Relaxed crystal structures

Sr4PaN4 (C2/m), relaxed in r2SCAN+rVV10:
{"group": "C2/m", "cell": {"a": 12.452, "b": 3.679, "c": 9.301, "beta": 120.41}, "sites": [["Sr", "4i", 0.2064, 0, 0.8123], ["Sr", "4i", 0.3902, 0, 0.6206], ["Pa", "2a", 0, 0, 0], ["N", "4i", 0.1772, 0, 0.2603], ["N", "4i", 0.4199, 0, 0.0816]]}

BaPaN2 (P63/mmc), relaxed in r2SCAN+rVV10:
{"group": "P6_3/mmc", "cell": {"a": 3.619, "c": 12.805}, "sites": [["Pa", "2a", 0, 0, 0], ["Ba", "2d", "1/3", "2/3", 0.75], ["N", "4f", "1/3", "2/3", 0.0852]]}

BaPaN2 (Fd-3m), relaxed in r2SCAN+rVV10:
{"group": "Fd-3m", "origin": 2, "cell": {"a": 10.418}, "sites": [["Ba", "16c", 0, 0, 0], ["Pa", "16d", 0.5, 0.5, 0.5], ["N", "32e", 0.2744, 0.2744, 0.2744]]}

BaPaN2 (P4/nmm), relaxed in r2SCAN+rVV10:
{"group": "P4/nmm", "origin": 2, "cell": {"a": 4.216, "c": 9.384}, "sites": [["Ba", "2c", 0.25, 0.25, 0.8736], ["Pa", "2c", 0.25, 0.25, 0.393], ["N", "2b", 0.75, 0.25, 0.5], ["N", "2c", 0.25, 0.25, 0.1665]]}

Ba2Pa2Hf2N7 (P-4m2), relaxed in r2SCAN+rVV10:
{"group": "P-4m2", "cell": {"a": 3.979, "c": 13.943}, "sites": [["Ba", "2g", 0, 0.5, 0.4073], ["Hf", "2g", 0, 0.5, 0.7565], ["Pa", "2g", 0, 0.5, 0.1016], ["N", "1a", 0, 0, 0], ["N", "2e", 0, 0, 0.1955], ["N", "2f", 0.5, 0.5, 0.1789], ["N", "2g", 0, 0.5, 0.6135]]}

Ba2Pa2Hf2SbN6 (I4/mmm), relaxed in r2SCAN+rVV10:
{"group": "I4/mmm", "cell": {"a": 4.051, "c": 28.922}, "sites": [["Sb", "2a", 0, 0, 0], ["Pa", "4e", 0, 0, 0.4355], ["Hf", "4e", 0, 0, 0.1285], ["Ba", "4e", 0, 0, 0.2945], ["N", "8g", 0, 0.5, 0.1034], ["N", "4e", 0, 0, 0.1972]]}

BaPaHfSiN3 (Cmcm), relaxed in r2SCAN+rVV10:
{"group": "Cmcm", "cell": {"a": 4.05, "b": 29.867, "c": 3.995}, "sites": [["Ba", "4c", 0, 0.2069, 0.25], ["Pa", "4c", 0, 0.0683, 0.25], ["Hf", "4c", 0, 0.3686, 0.25], ["Si", "4c", 0, 0.4802, 0.25], ["N", "4c", 0, 0.6054, 0.25], ["N", "4c", 0, 0.8915, 0.25], ["N", "4c", 0, 0.3019, 0.25]]}

BaPaWN4 (P4/nmm), relaxed in r2SCAN+rVV10:
{"group": "P4/nmm", "origin": 2, "cell": {"a": 3.957, "c": 13.144}, "sites": [["Ba", "2c", 0.25, 0.25, 0.3908], ["Pa", "2c", 0.25, 0.25, 0.0927], ["W", "2c", 0.25, 0.25, 0.7523], ["N", "2a", 0.75, 0.25, 0], ["N", "4f", 0.75, 0.25, 0.2149], ["N", "2c", 0.25, 0.25, 0.6132]]}

BaPaReN4 (P4/nmm), relaxed in r2SCAN+rVV10:
{"group": "P4/nmm", "origin": 2, "cell": {"a": 3.932, "c": 13.069}, "sites": [["Ba", "2c", 0.25, 0.25, 0.3914], ["Pa", "2c", 0.25, 0.25, 0.0938], ["Re", "2c", 0.25, 0.25, 0.753], ["N", "2a", 0.75, 0.25, 0], ["N", "4f", 0.75, 0.25, 0.2173], ["N", "2c", 0.25, 0.25, 0.6121]]}

BaPa2Re2N8 (Pmma), relaxed in r2SCAN+rVV10:
{"group": "Pmma", "cell": {"a": 5.465, "b": 5.436, "c": 13.408}, "sites": [["Ba", "2e", 0.25, 0, 0.4023], ["Pa", "2e", 0.25, 0, 0.0933], ["Pa", "2f", 0.25, 0.5, 0.9041], ["Re", "2e", 0.25, 0, 0.7474], ["Re", "2f", 0.25, 0.5, 0.25], ["N", "4g", 0, 0.2507, 0], ["N", "8l", 0.0011, 0.2472, 0.2085], ["N", "2e", 0.25, 0, 0.6187], ["N", "2f", 0.25, 0.5, 0.377]]}

BaPaW2N6 (P4/mmm), relaxed in r2SCAN:
{"group": "P4/mmm", "cell": {"a": 3.816, "c": 10.481}, "sites": [["Ba", "1b", 0, 0, 0.5], ["Pa", "1a", 0, 0, 0], ["W", "2h", 0.5, 0.5, 0.1985], ["N", "4i", 0, 0.5, 0.1354], ["N", "2h", 0.5, 0.5, 0.3666]]}

BaPaW2N6 (P4/mmm), relaxed in r2SCAN+rVV10:
{"group": "P4/mmm", "cell": {"a": 3.809, "c": 10.438}, "sites": [["Ba", "1b", 0, 0, 0.5], ["Pa", "1a", 0, 0, 0], ["W", "2h", 0.5, 0.5, 0.199], ["N", "4i", 0, 0.5, 0.1357], ["N", "2h", 0.5, 0.5, 0.3678]]}

BaPaW2N6 (Cmcm), relaxed in r2SCAN+rVV10:
{"group": "Cmcm", "cell": {"a": 3.881, "b": 20.708, "c": 7.645}, "sites": [["Ba", "4c", 0, 0.2289, 0.25], ["Pa", "4c", 0, 0.9986, 0.25], ["W", "8f", 0, 0.4011, 0.5016], ["N", "4c", 0, 0.4289, 0.25], ["N", "4c", 0, 0.5641, 0.25], ["N", "8f", 0, 0.0686, 0.0037], ["N", "8f", 0, 0.3166, 0.5185]]}
